Relaxed surfaces of RbNdTe4 (P4/nbm)

Miller indices refer to the conventional cell with roughly a = 6.9 Å, c = 9.0 Å. A slab's termination, or an adsorbate's site, needn't be the most stable one. Unless it was free, the lattice is the bulk crystal's, which may come from another functional.

A (001) slab (4 Nd, 4 Rb and 16 Te atoms), relaxed in r2SCAN+rVV10:
24
Lattice="6.9398 0 0 0 6.9398 0 0 0 33.9797" pbc="T T F"
Rb 5.205 5.205 8.233
Te 4.2 0.763 10.573
Te 6.209 2.707 10.573
Te 2.707 4.2 10.573
Te 0.763 6.209 10.573
Nd 1.735 1.735 12.454
Nd 5.205 5.205 12.479
Te 6.197 0.751 14.361
Te 4.213 2.719 14.361
Te 0.751 4.213 14.361
Te 2.719 6.197 14.361
Rb 1.735 1.735 16.992
Rb 5.205 5.205 16.988
Te 4.22 0.743 19.619
Te 6.189 2.727 19.619
Te 2.727 4.22 19.619
Te 0.743 6.189 19.619
Nd 1.735 1.735 21.501
Nd 5.205 5.205 21.526
Te 6.176 0.731 23.407
Te 4.233 2.739 23.407
Te 0.731 4.233 23.407
Te 2.739 6.176 23.407
Rb 1.735 1.735 25.747

A (111) slab (6 Nd, 6 Rb and 24 Te atoms), relaxed in r2SCAN+rVV10 with the first 14 atoms held:
36
Lattice="9.8144 0 0 4.9072 10.2859 0 0 0 28.8382" pbc="T T F"
Rb 4.907 4.433 12.263
Rb 9.814 4.433 12.263
Te 7.361 7.244 12.587
Te 1.056 0.956 13.167
Te 3.851 0.956 13.167
Te 7.361 0.289 14.395
Te 12.268 6.236 14.443
Nd 4.907 8.405 14.419
Nd 9.814 8.405 14.419
Te 5.963 5.57 15.671
Te 8.759 5.57 15.671
Te 7.361 9.567 16.251
Rb 4.907 2.092 16.575
Rb 9.814 2.092 16.575
Te 8.206 2.326 8.015
Te 12.347 9.97 8.192
Rb 3.112 5.977 8.388
Te 5.504 3.088 8.763
Te 2.363 2.545 9.613
Te 7.318 8.545 10.078
Nd 4.814 0.437 10.2
Nd 9.832 0.462 10.2
Te 10.878 7.87 11.305
Te 3.856 7.904 11.392
Te 7.327 1.627 11.923
Te 2.487 4.898 16.915
Te 10.866 8.907 17.447
Te 13.658 8.941 17.533
Nd 5 6.088 18.639
Nd 9.797 6.063 18.638
Te 7.403 8.266 18.761
Te 7.452 3.98 19.225
Te 4.31 3.437 20.075
Rb 6.702 0.548 20.451
Te 12.189 6.841 20.646
Te 11.423 4.199 20.823

A (213) slab (10 Nd, 10 Rb and 40 Te atoms), relaxed in r2SCAN+rVV10 with the first 20 atoms held:
60
Lattice="13.3432 0 0 3.6094 15.0923 0 0 0 25.6873" pbc="T T F"
Te 8.931 15.072 11.101
Rb 4.32 12.529 11.222
Nd 10.991 12.529 11.222
Te 7.903 11.44 11.252
Rb 0.71 2.223 12.303
Nd 7.382 2.223 12.303
Te 10.47 3.312 12.274
Te 13.052 14.773 12.425
Te 11.499 9.671 12.739
Te 4.293 3.194 12.798
Te 10.47 6.039 12.89
Te 6.875 14.655 12.948
Te 5.322 9.553 13.263
Te 4.293 5.921 13.413
Nd 7.382 7.01 13.384
Rb 14.054 7.01 13.384
Te 10.47 12.886 14.436
Nd 7.382 11.797 14.465
Rb 14.054 11.797 14.465
Te 9.442 9.254 14.586
Te 12.952 4.359 7.287
Te 3.529 13.805 7.351
Rb 7.792 11.971 7.748
Te 3.562 11.027 7.837
Te 13.665 1.747 8.138
Te 11.367 14.085 8.443
Te 11.243 10.756 8.473
Nd 14.156 12.461 8.453
Te 9.068 5.541 8.91
Te 7.899 1.794 8.991
Rb 4.265 2.788 9.022
Nd 10.869 2.854 9.228
Te 13.118 5.458 9.823
Nd 10.961 7.948 10.133
Rb 4.348 7.986 10.063
Te 14.082 8.537 10.153
Te 14.978 14.956 10.378
Te 7.897 8.741 10.605
Te 6.948 5.12 10.702
Te 14.244 11.178 11.176
Te 4.129 13.148 14.512
Te 7.816 4.113 14.986
Te 6.867 0.493 15.082
Te 3.395 9.37 15.31
Te 0.682 0.696 15.534
Rb 10.416 1.248 15.624
Nd 3.803 1.286 15.555
Te 1.646 3.776 15.864
Nd 3.895 6.379 16.459
Rb 10.499 6.445 16.665
Te 6.864 7.439 16.697
Te 5.696 3.693 16.777
Te 7.006 10.241 17.245
Nd 4.218 11.865 17.235
Te 7.13 13.57 17.214
Te 14.442 7.486 17.55
Rb 10.582 12.355 17.939
Te 14.811 13.299 17.851
Te 14.844 10.521 18.336
Te 1.812 4.874 18.4

A (310) slab (10 Nd, 10 Rb and 40 Te atoms), relaxed in r2SCAN+rVV10:
60
Lattice="9.0399 0 0 0 21.9457 0 0 0 25.6226" pbc="T T F"
Te 3.854 10.535 7.397
Te 5.185 21.508 7.397
Te 6.217 5.106 8.051
Te 2.823 16.079 8.051
Te 6.429 10.353 8.327
Te 2.611 21.326 8.327
Rb 9.001 7.436 8.48
Rb 0.039 18.409 8.48
Nd 4.676 7.716 8.835
Nd 4.364 18.689 8.835
Te 2.583 3.071 8.87
Te 6.457 14.044 8.87
Te 2.594 5.6 10.052
Te 6.446 16.573 10.052
Rb 8.97 1.221 10.491
Te 6.286 3.815 10.531
Te 2.624 9.416 10.467
Rb 0.07 12.193 10.491
Te 2.753 14.788 10.531
Te 6.416 20.389 10.467
Nd 4.391 1.073 10.555
Nd 4.649 12.046 10.555
Te 6.493 7.491 11.323
Te 2.546 18.463 11.323
Te 6.422 10.024 12.47
Te 2.618 20.997 12.47
Te 2.532 2.761 12.588
Te 6.508 13.733 12.588
Rb 0.037 5.486 12.811
Nd 4.403 5.486 12.811
Nd 4.636 16.459 12.811
Rb 9.003 16.459 12.811
Te 2.532 8.212 13.035
Te 6.508 19.185 13.035
Te 6.422 0.948 13.152
Te 2.618 11.921 13.152
Te 6.493 3.482 14.3
Te 2.546 14.455 14.3
Te 6.286 7.157 15.091
Rb 8.97 9.752 15.132
Nd 4.391 9.9 15.068
Te 2.753 18.13 15.091
Rb 0.07 20.725 15.132
Nd 4.649 20.873 15.068
Te 2.624 1.557 15.156
Te 6.416 12.53 15.156
Te 2.594 5.373 15.571
Te 6.446 16.346 15.571
Nd 4.676 3.257 16.788
Te 2.583 7.902 16.753
Nd 4.364 14.23 16.788
Te 6.457 18.875 16.753
Rb 9.001 3.537 17.143
Rb 0.039 14.509 17.143
Te 6.429 0.62 17.296
Te 2.611 11.593 17.296
Te 6.217 5.867 17.572
Te 2.823 16.84 17.572
Te 3.854 0.438 18.226
Te 5.185 11.411 18.226

A (311) slab (10 Nd, 10 Rb and 40 Te atoms), relaxed in r2SCAN+rVV10 with the first 20 atoms held:
60
Lattice="11.3965 0 0 1.2814 17.9132 0 0 0 26.5631" pbc="T T F"
Te 3.802 14.206 11.447
Te 5.543 0.688 11.745
Te 7.656 3.804 12.055
Rb 1.056 5.974 12.215
Rb 7.395 14.93 12.215
Te 12.192 17.1 12.376
Te 1.628 2.303 12.686
Te 4.65 6.698 12.983
Nd 4.642 3.436 13.282
Te 8.86 6.016 13.27
Te 6.763 9.814 13.293
Nd 10.981 12.393 13.282
Te 10.973 9.132 13.58
Te 2.598 13.527 13.877
Te 4.711 16.643 14.187
Rb 8.227 0.899 14.348
Rb 3.169 9.855 14.348
Te 7.966 12.025 14.508
Te 10.079 15.141 14.819
Te 0.424 1.623 15.116
Te 7.638 7.055 7.546
Te 4.276 14.397 7.853
Rb 7.972 15.752 8.202
Te 2.557 16.53 8.343
Te 10.047 12.61 8.364
Te 2.625 1.742 8.99
Te 9.603 5.98 9.139
Te 6.797 1.396 9.316
Nd 6.606 4.647 9.289
Nd 1.52 13.621 9.286
Te 11.72 8.782 9.813
Rb 10.41 2.187 10.013
Rb 5.203 11.007 10.025
Te 3.589 4.111 10.197
Te 5.844 7.387 10.504
Te 8.827 11.741 10.729
Te 1.621 10.969 11.026
Te 10.865 14.998 11.127
Nd 8.92 8.464 11.17
Nd 3.766 17.511 11.216
Nd 1.742 16.232 15.347
Te 4.758 0.831 15.436
Nd 6.703 7.365 15.393
Te 2.605 4.861 15.537
Te 6.796 4.088 15.835
Te 9.779 8.442 16.059
Te 12.034 11.719 16.366
Rb 10.419 4.822 16.538
Rb 5.212 13.642 16.55
Te 3.902 7.047 16.75
Te 8.825 14.433 17.247
Nd 2.706 2.208 17.277
Nd 9.016 11.182 17.274
Te 6.02 9.849 17.424
Te 1.601 14.088 17.573
Te 5.576 3.219 18.199
Te 2.95 17.213 18.22
Rb 7.651 0.077 18.361
Te 11.347 1.432 18.71
Te 7.985 8.774 19.018

A (311) slab (10 Nd, 10 Rb and 40 Te atoms), relaxed in r2SCAN+rVV10 with the first 23 atoms held:
60
Lattice="11.3965 0 0 1.2814 17.9132 0 0 0 26.2529" pbc="T T F"
Nd 8.868 8.511 11.309
Te 1.689 11.091 11.298
Te 10.989 14.888 11.321
Nd 3.81 17.468 11.309
Te 3.802 14.206 11.608
Te 5.543 0.688 11.905
Te 7.656 3.804 12.215
Rb 1.056 5.974 12.376
Rb 7.395 14.93 12.376
Te 12.192 17.1 12.536
Te 1.628 2.303 12.846
Te 4.65 6.698 13.144
Nd 4.642 3.436 13.442
Te 8.86 6.016 13.43
Nd 10.981 12.393 13.442
Te 6.763 9.814 13.454
Te 10.973 9.132 13.74
Te 2.598 13.527 14.038
Te 4.711 16.643 14.348
Rb 8.227 0.899 14.508
Rb 3.169 9.855 14.508
Te 7.966 12.025 14.669
Te 10.079 15.141 14.979
Te 7.6 6.655 7.359
Te 4.523 13.941 7.88
Rb 9.405 16.133 8.209
Rb 2.819 7.005 8.306
Te 10.307 12.518 8.498
Te 1.822 16.958 8.741
Te 2.373 1.747 9.094
Te 5.841 15.967 9.182
Te 9.523 6.053 9.254
Nd 1.69 13.842 9.327
Nd 6.609 4.57 9.445
Te 6.732 1.397 9.451
Te 11.768 8.884 10.113
Rb 10.33 2.108 10.218
Rb 5.351 11.18 10.247
Te 3.592 4.089 10.265
Te 5.782 7.392 10.639
Te 8.958 11.745 10.83
Te 0.443 1.601 15.311
Te 4.79 0.849 15.504
Nd 6.699 7.413 15.552
Nd 1.737 16.276 15.611
Te 2.587 4.813 15.658
Te 6.746 4.138 15.946
Te 9.778 8.428 16.169
Te 11.979 11.615 16.48
Rb 10.389 4.798 16.625
Te 3.855 7.026 16.834
Rb 5.181 13.416 16.806
Nd 2.746 2.073 17.4
Nd 8.92 11.177 17.404
Te 8.815 14.336 17.351
Te 6.287 9.687 17.737
Te 1.637 13.875 17.686
Te 3.625 16.961 18.235
Te 5.512 3.261 18.272
Te 11.372 0.413 18.415

A (101) slab (4 Nd, 4 Rb and 16 Te atoms), relaxed in r2SCAN+rVV10:
24
Lattice="6.9398 0 0 0 11.3965 0 0 0 28.033" pbc="T T F"
Te 0.518 10.697 8.078
Te 2.762 9.727 9.408
Rb 1.85 6.146 9.869
Nd 5.23 0.258 10.037
Te 2.931 2.524 10.069
Te 6.085 8.72 10.604
Te 0.866 1.475 11.659
Te 4.214 7.57 12.398
Nd 1.746 9.716 12.525
Rb 5.171 3.976 12.753
Te 4.329 0.39 13.042
Te 0.649 6.733 13.44
Te 6.291 10.553 14.593
Te 2.611 5.499 14.991
Rb 1.769 1.913 15.28
Nd 5.193 7.57 15.508
Te 2.726 9.716 15.635
Te 6.074 4.415 16.374
Te 0.855 8.566 17.429
Te 4.009 3.365 17.964
Nd 1.71 5.631 17.996
Rb 5.09 11.14 18.164
Te 4.178 7.558 18.625
Te 6.422 6.589 19.955

A (212) slab (10 Nd, 10 Rb and 40 Te atoms), relaxed in r2SCAN+rVV10:
60
Lattice="11.3965 0 0 -4.226 14.9314 0 0 0 27.7288" pbc="T T F"
Rb 6.111 6.859 7.951
Te -2.589 9.648 8.086
Te -1.549 6.565 8.198
Te 3.132 2.923 8.385
Te 10.734 1.2 8.527
Nd 2.242 0.04 8.642
Te 2.338 6.518 8.637
Te 7.609 12.23 8.623
Te 0.359 12.878 9.213
Rb 3.929 11.633 9.299
Nd 0.345 4.197 9.527
Te 1.505 8.948 9.645
Rb 5.993 1.125 10.517
Te 8.752 3.568 10.576
Nd -1.498 8.441 10.738
Te 5.384 14.815 10.711
Te 6.736 9.53 10.915
Te 7.642 6.049 11.199
Te -0.73 11.594 11.435
Te 2.456 0.196 11.694
Rb 4.023 5.148 11.742
Nd 7.545 12.597 11.872
Te 0.503 6.2 12.051
Te 1.263 2.647 12.246
Te 4.559 11.926 13.091
Te 5.521 8.403 13.174
Rb 1.876 9.47 13.197
Nd 9.671 1.92 13.26
Te 6.702 3.148 13.515
Te 3.32 14.366 13.708
Te -1.657 8.683 14.021
Te -0.812 4.97 14.213
Nd 7.615 6.198 14.469
Rb -0.212 13.579 14.532
Te -2.896 11.123 14.638
Te -3.858 14.646 14.555
Te 4.627 5.471 15.483
Te 5.386 1.918 15.677
Nd 5.515 10.452 15.856
Rb 1.867 2.969 15.987
Te 3.433 7.921 16.035
Te 2.393 11.455 16.294
Te 9.643 2.069 16.53
Te 6.324 13.519 16.814
Te 7.675 8.234 17.018
Nd 3.161 14.609 16.991
Te 8.534 4.55 17.153
Rb -0.104 6.993 17.212
Te 0.158 14.101 18.084
Nd 5.544 3.921 18.202
Rb -2.266 11.416 18.429
Te 1.304 10.172 18.516
Te 3.551 1.6 19.092
Nd 3.647 8.078 19.087
Te 5.45 10.819 19.106
Te 6.552 6.918 19.202
Te 2.758 5.195 19.344
Te 7.438 1.553 19.531
Te 4.252 13.401 19.643
Rb -0.222 1.259 19.778

A (212) slab (10 Nd, 10 Rb and 40 Te atoms), relaxed in r2SCAN+rVV10:
60
Lattice="11.3965 0 0 -4.226 14.9314 0 0 0 27.7288" pbc="T T F"
Rb 6.146 6.889 7.966
Te -2.703 9.747 8.045
Te -1.572 6.5 8.144
Te 3.109 2.948 8.365
Te 10.704 1.197 8.519
Nd 2.226 0.065 8.644
Te 7.555 12.292 8.616
Te 2.441 6.513 8.786
Te 0.324 12.863 9.196
Rb 3.9 11.628 9.316
Nd 0.307 4.224 9.455
Te 1.459 8.956 9.613
Rb 5.982 1.109 10.527
Te 8.735 3.557 10.582
Nd -1.561 8.404 10.642
Te 5.366 14.81 10.708
Te 6.711 9.53 10.929
Te 7.611 6.017 11.24
Te -0.76 11.574 11.415
Te 2.45 0.204 11.689
Rb 4.022 5.128 11.821
Nd 7.526 12.595 11.874
Te 0.499 6.208 12.004
Te 1.247 2.664 12.203
Te 4.541 11.952 13.11
Te 5.508 8.42 13.204
Rb 1.868 9.477 13.182
Nd 9.677 1.925 13.254
Te 6.693 3.13 13.553
Te 3.324 14.392 13.759
Te -1.66 8.657 13.969
Te -0.804 4.988 14.176
Nd 7.609 6.193 14.475
Rb -0.204 13.573 14.547
Te -3.844 14.63 14.525
Te -2.878 11.098 14.619
Te 4.642 5.453 15.525
Te 5.39 1.91 15.724
Rb 1.867 2.99 15.908
Nd 5.534 10.455 15.855
Te 3.439 7.914 16.039
Te 2.424 11.476 16.314
Te 9.675 2.101 16.489
Te 6.349 13.519 16.8
Te 7.694 8.239 17.02
Te 8.551 4.561 17.147
Nd 3.225 14.645 17.087
Rb -0.092 7.008 17.202
Te 0.205 14.093 18.115
Nd 5.582 3.893 18.274
Rb -2.237 11.421 18.412
Te 1.34 10.186 18.533
Te 3.449 1.604 18.943
Nd 3.663 8.053 19.085
Te 5.505 10.757 19.113
Te 6.582 6.921 19.21
Te 2.78 5.17 19.363
Te 7.461 1.618 19.584
Te 4.366 13.302 19.684
Rb -0.256 1.228 19.763
